Relaxed structures: Fm-3m Mg2Ge(110) on Fm-3m MgO(100)

3 cells of Mg2Ge(110) on 10 of MgO(100), with [001] along [01-3]; the film is strained by +4.3% and −1.6% in the plane and −0.3% along its normal. The learned potential PET-MAD placed the film on the substrate, for up to three pairs of terminations. DFT then relaxed up to 6 Å on each side of the interface, with the rest of the substrate held and the rest of the film rigid, and the same atoms of each slab alone.

The interface (30 Ge, 150 Mg and 90 O atoms), relaxed in r2SCAN+rVV10:
270
Lattice="2.9591 5.9181 0 -11.8363 5.9181 0 0 0 53.76" pbc="T T F"
O -1.482 1.479 7.014
Mg -2.962 2.959 7.03
Mg -0.003 2.959 7.03
O -7.4 4.438 7.014
O -4.441 4.438 7.014
O -1.482 4.438 7.014
O 1.477 4.438 7.014
Mg -8.88 5.918 7.03
Mg -5.921 5.918 7.03
Mg -2.962 5.918 7.03
Mg -0.003 5.918 7.03
Mg 2.956 5.918 7.03
O -10.359 7.397 7.014
O -7.4 7.397 7.014
O -4.441 7.397 7.014
O -1.482 7.397 7.014
Mg -8.88 8.877 7.03
Mg -5.921 8.877 7.03
Mg -2.962 8.877 7.03
O -7.4 10.357 7.014
Mg -1.482 1.479 9.118
O -2.962 2.958 9.137
O -0.003 2.958 9.137
Mg -7.4 4.439 9.118
Mg -4.441 4.439 9.118
Mg -1.482 4.439 9.118
Mg 1.477 4.439 9.118
O -8.88 5.918 9.137
O -5.921 5.918 9.137
O -2.962 5.918 9.137
O -0.003 5.918 9.137
O 2.956 5.918 9.137
Mg -10.359 7.397 9.118
Mg -7.4 7.397 9.118
Mg -4.441 7.397 9.118
Mg -1.482 7.398 9.118
O -8.88 8.877 9.137
O -5.921 8.877 9.137
O -2.962 8.877 9.137
Mg -7.4 10.357 9.118
O -1.481 1.479 11.23
Mg -2.961 2.959 11.213
Mg -0.002 2.959 11.213
O -7.4 4.438 11.23
O -4.44 4.438 11.23
O -1.481 4.438 11.23
O 1.478 4.438 11.23
Mg -8.879 5.918 11.213
Mg -5.92 5.918 11.213
Mg -2.961 5.918 11.213
Mg -0.002 5.918 11.213
Mg 2.957 5.918 11.213
O -10.359 7.397 11.23
O -7.4 7.397 11.23
O -4.44 7.397 11.23
O -1.481 7.397 11.23
Mg -8.879 8.877 11.213
Mg -5.92 8.877 11.213
Mg -2.961 8.877 11.213
O -7.4 10.356 11.23
O 0 0 13.313
Mg -1.48 1.48 13.313
O -5.918 2.959 13.313
O -2.959 2.959 13.313
O 0 2.959 13.313
Mg -7.398 4.439 13.313
Mg -4.439 4.439 13.313
Mg -1.48 4.439 13.313
Mg 1.479 4.439 13.313
O -8.877 5.918 13.313
O -5.918 5.918 13.313
O -2.959 5.918 13.313
O 0 5.918 13.313
Mg -10.357 7.398 13.313
Mg -7.398 7.398 13.313
Mg -4.439 7.398 13.313
Mg -1.479 7.398 13.313
O -8.877 8.877 13.313
O -5.918 8.877 13.313
Mg -7.398 10.357 13.313
Mg 0 0 15.405
O -1.48 1.48 15.405
Mg -5.918 2.959 15.405
Mg -2.959 2.959 15.405
Mg 0 2.959 15.405
O -7.398 4.439 15.405
O -4.439 4.439 15.405
O -1.48 4.439 15.405
O 1.479 4.439 15.405
Mg -8.877 5.918 15.405
Mg -5.918 5.918 15.405
Mg -2.959 5.918 15.405
Mg 0 5.918 15.405
O -10.357 7.398 15.405
O -7.398 7.398 15.405
O -4.439 7.398 15.405
O -1.479 7.398 15.405
Mg -8.877 8.877 15.405
Mg -5.918 8.877 15.405
O -7.398 10.357 15.405
O 0 0 17.497
Mg -1.48 1.48 17.497
O -5.918 2.959 17.497
O -2.959 2.959 17.497
O 0 2.959 17.497
Mg -7.398 4.439 17.497
Mg -4.439 4.439 17.497
Mg -1.48 4.439 17.497
Mg 1.479 4.439 17.497
O -8.877 5.918 17.497
O -5.918 5.918 17.497
O -2.959 5.918 17.497
O 0 5.918 17.497
Mg -10.357 7.398 17.497
Mg -7.398 7.398 17.497
Mg -4.439 7.398 17.497
Mg -1.479 7.398 17.497
O -8.877 8.877 17.497
O -5.918 8.877 17.497
Mg -7.398 10.357 17.497
Mg -0.001 0.002 19.596
O -1.48 1.479 19.598
Mg -5.921 2.962 19.597
Mg -2.958 2.957 19.596
Mg 0 2.957 19.598
O -7.398 4.438 19.601
O -4.439 4.444 19.584
O -1.482 4.439 19.592
O 1.482 4.438 19.592
Mg -8.874 5.915 19.597
Mg -5.923 5.921 19.603
Mg -2.955 5.923 19.596
Mg 0 5.92 19.598
O -10.351 7.393 19.596
O -7.396 7.394 19.608
O -4.44 7.401 19.608
O -1.485 7.402 19.596
Mg -8.881 8.872 19.596
Mg -5.913 8.874 19.603
O -7.397 10.351 19.584
Mg -4.434 4.457 21.641
Mg -7.402 10.337 21.64
Mg -1.479 1.479 21.71
O -0.003 2.94 21.674
O -5.895 2.992 21.699
O -2.98 2.978 21.709
Mg -7.398 4.438 21.725
Mg -1.483 4.438 21.691
Mg 1.483 4.439 21.691
O -8.9 5.884 21.699
O -5.905 5.903 21.724
O -2.974 5.902 21.706
O 0.004 5.936 21.674
Mg -10.355 7.392 21.704
Mg -7.401 7.406 21.719
Mg -4.435 7.389 21.719
Mg -1.481 7.402 21.704
O -8.863 8.893 21.706
O -5.932 8.891 21.724
O -8.856 11.816 21.709
O -1.478 4.412 23.716
O 1.478 4.465 23.717
Mg -2.935 2.953 23.831
Mg 0.031 2.973 23.773
O -7.398 4.438 23.807
Mg -8.865 5.919 23.772
Mg -0.031 5.904 23.771
Mg 2.935 5.924 23.832
O -10.375 7.353 23.763
O -7.449 7.407 23.751
O -4.388 7.387 23.753
O -1.461 7.44 23.765
Mg -2.971 8.875 23.771
O -1.479 1.479 23.892
Mg -2.89 5.945 23.891
Mg -5.966 5.978 23.891
Mg -8.947 8.849 23.891
Mg -5.871 8.816 23.89
O -4.48 4.441 24.254
O -7.358 10.351 24.258
Mg -4.551 4.827 26.314
Mg -7.292 9.957 26.316
Ge -5.922 7.388 26.694
Ge -1.909 5.435 26.792
Ge -9.937 9.341 26.791
Mg -0.726 3.072 26.962
Mg 0.716 5.783 26.965
Mg -8.483 7.195 27.037
Mg -3.36 7.585 27.032
Ge -5.426 3.454 28.833
Ge -9.378 5.403 28.833
Mg -6.555 5.893 28.875
Mg -5.289 8.882 28.875
Ge -1.485 1.47 28.985
Mg -2.767 4.02 28.964
Mg -1.225 6.915 29.028
Mg -10.622 7.859 29.027
Mg -9.079 10.755 28.964
Mg -0.752 2.977 31.206
Mg -4.702 4.925 31.194
Ge -1.989 5.425 31.237
Mg 0.742 5.878 31.206
Mg -8.604 6.883 31.158
Ge -5.923 7.387 31.198
Mg -3.243 7.89 31.159
Ge -9.857 9.349 31.237
Mg -7.144 9.849 31.193
Ge -1.484 1.468 33.429
Ge -5.429 3.441 33.429
Mg -2.716 3.938 33.43
Ge -9.375 5.414 33.429
Mg -6.661 5.91 33.43
Mg -1.24 6.89 33.429
Mg -10.607 7.883 33.43
Mg -5.185 8.862 33.429
Mg -9.131 10.835 33.429
Mg -0.747 2.944 35.665
Mg -4.692 4.917 35.665
Ge -1.977 5.414 35.665
Mg 0.736 5.91 35.666
Mg -8.638 6.89 35.665
Ge -5.923 7.387 35.665
Mg -3.209 7.883 35.666
Ge -9.868 9.359 35.665
Mg -7.155 9.856 35.666
Ge -1.484 1.468 37.901
Ge -5.429 3.441 37.901
Mg -2.716 3.938 37.902
Ge -9.375 5.414 37.901
Mg -6.661 5.91 37.902
Mg -1.24 6.89 37.901
Mg -10.607 7.883 37.902
Mg -5.185 8.862 37.901
Mg -9.131 10.835 37.901
Mg -0.747 2.944 40.137
Mg -4.692 4.917 40.137
Ge -1.977 5.414 40.137
Mg 0.736 5.91 40.138
Mg -8.638 6.89 40.137
Ge -5.923 7.387 40.137
Mg -3.209 7.883 40.138
Ge -9.868 9.359 40.137
Mg -7.155 9.856 40.138
Ge -1.484 1.468 42.373
Ge -5.429 3.441 42.373
Mg -2.716 3.938 42.374
Ge -9.375 5.414 42.373
Mg -6.661 5.91 42.374
Mg -1.24 6.89 42.373
Mg -10.607 7.883 42.374
Mg -5.185 8.862 42.373
Mg -9.131 10.835 42.373
Mg -0.756 2.926 44.621
Mg -4.702 4.899 44.621
Mg 0.745 5.928 44.62
Mg -8.647 6.871 44.621
Mg -3.201 7.9 44.62
Mg -7.146 9.873 44.62
Ge -1.979 5.415 44.68
Ge -5.924 7.388 44.68
Ge -9.87 9.36 44.68
Ge -1.484 1.469 46.828
Ge -5.429 3.442 46.828
Mg -2.794 3.786 46.765
Ge -9.375 5.414 46.828
Mg -6.739 5.759 46.765
Mg -1.163 7.044 46.761
Mg -10.685 7.732 46.765
Mg -5.108 9.016 46.761
Mg -9.054 10.989 46.761

The strained slab of Fm-3m Mg2Ge(110) alone (30 Ge and 60 Mg atoms), relaxed in r2SCAN+rVV10:
90
Lattice="2.9591 5.9181 0 -11.8363 5.9181 0 0 0 33.6" pbc="T T F"
Ge -1.981 5.41 6.731
Ge -5.927 7.383 6.731
Ge -9.872 9.355 6.731
Mg -0.675 3.09 6.824
Mg -4.62 5.063 6.824
Mg 0.658 5.757 6.823
Mg -8.566 7.036 6.824
Mg -3.287 7.729 6.823
Mg -7.233 9.702 6.823
Ge -1.488 1.464 8.903
Ge -5.433 3.437 8.903
Ge -9.379 5.41 8.903
Mg -2.708 3.955 8.964
Mg -6.653 5.928 8.964
Mg -1.254 6.863 8.964
Mg -10.599 7.901 8.964
Mg -5.2 8.836 8.964
Mg -9.145 10.809 8.964
Mg -0.744 2.951 11.197
Mg -4.69 4.924 11.197
Ge -1.981 5.409 11.235
Mg 0.727 5.894 11.196
Mg -8.635 6.896 11.197
Ge -5.927 7.381 11.235
Mg -3.218 7.867 11.196
Ge -9.872 9.354 11.235
Mg -7.164 9.84 11.196
Ge -1.488 1.463 13.436
Ge -5.433 3.435 13.436
Mg -2.72 3.932 13.437
Ge -9.379 5.408 13.436
Mg -6.665 5.905 13.437
Mg -1.244 6.884 13.436
Mg -10.61 7.878 13.437
Mg -5.189 8.857 13.436
Mg -9.135 10.829 13.436
Mg -0.751 2.939 15.672
Mg -4.696 4.911 15.672
Ge -1.981 5.408 15.672
Mg 0.733 5.905 15.672
Mg -8.641 6.884 15.672
Ge -5.926 7.381 15.672
Mg -3.213 7.878 15.672
Ge -9.872 9.354 15.672
Mg -7.158 9.85 15.672
Ge -1.488 1.463 17.908
Ge -5.433 3.435 17.908
Mg -2.72 3.932 17.909
Ge -9.379 5.408 17.908
Mg -6.665 5.905 17.909
Mg -1.244 6.884 17.908
Mg -10.61 7.878 17.909
Mg -5.189 8.857 17.908
Mg -9.135 10.829 17.908
Mg -0.751 2.939 20.144
Mg -4.696 4.911 20.144
Ge -1.981 5.408 20.144
Mg 0.733 5.905 20.144
Mg -8.641 6.884 20.144
Ge -5.926 7.381 20.144
Mg -3.213 7.878 20.144
Ge -9.872 9.354 20.144
Mg -7.158 9.85 20.144
Ge -1.488 1.463 22.38
Ge -5.433 3.435 22.38
Mg -2.72 3.932 22.38
Ge -9.379 5.408 22.38
Mg -6.665 5.905 22.38
Mg -1.244 6.884 22.38
Mg -10.61 7.878 22.38
Mg -5.189 8.857 22.38
Mg -9.135 10.829 22.38
Mg -0.76 2.92 24.628
Mg -4.705 4.893 24.628
Mg 0.741 5.922 24.627
Mg -8.651 6.866 24.628
Mg -3.204 7.895 24.627
Mg -7.15 9.867 24.627
Ge -1.983 5.409 24.687
Ge -5.928 7.382 24.687
Ge -9.874 9.355 24.687
Ge -1.488 1.463 26.834
Ge -5.433 3.436 26.834
Mg -2.797 3.781 26.772
Ge -9.379 5.409 26.834
Mg -6.743 5.753 26.772
Mg -1.167 7.038 26.767
Mg -10.688 7.726 26.772
Mg -5.112 9.011 26.767
Mg -9.057 10.983 26.767
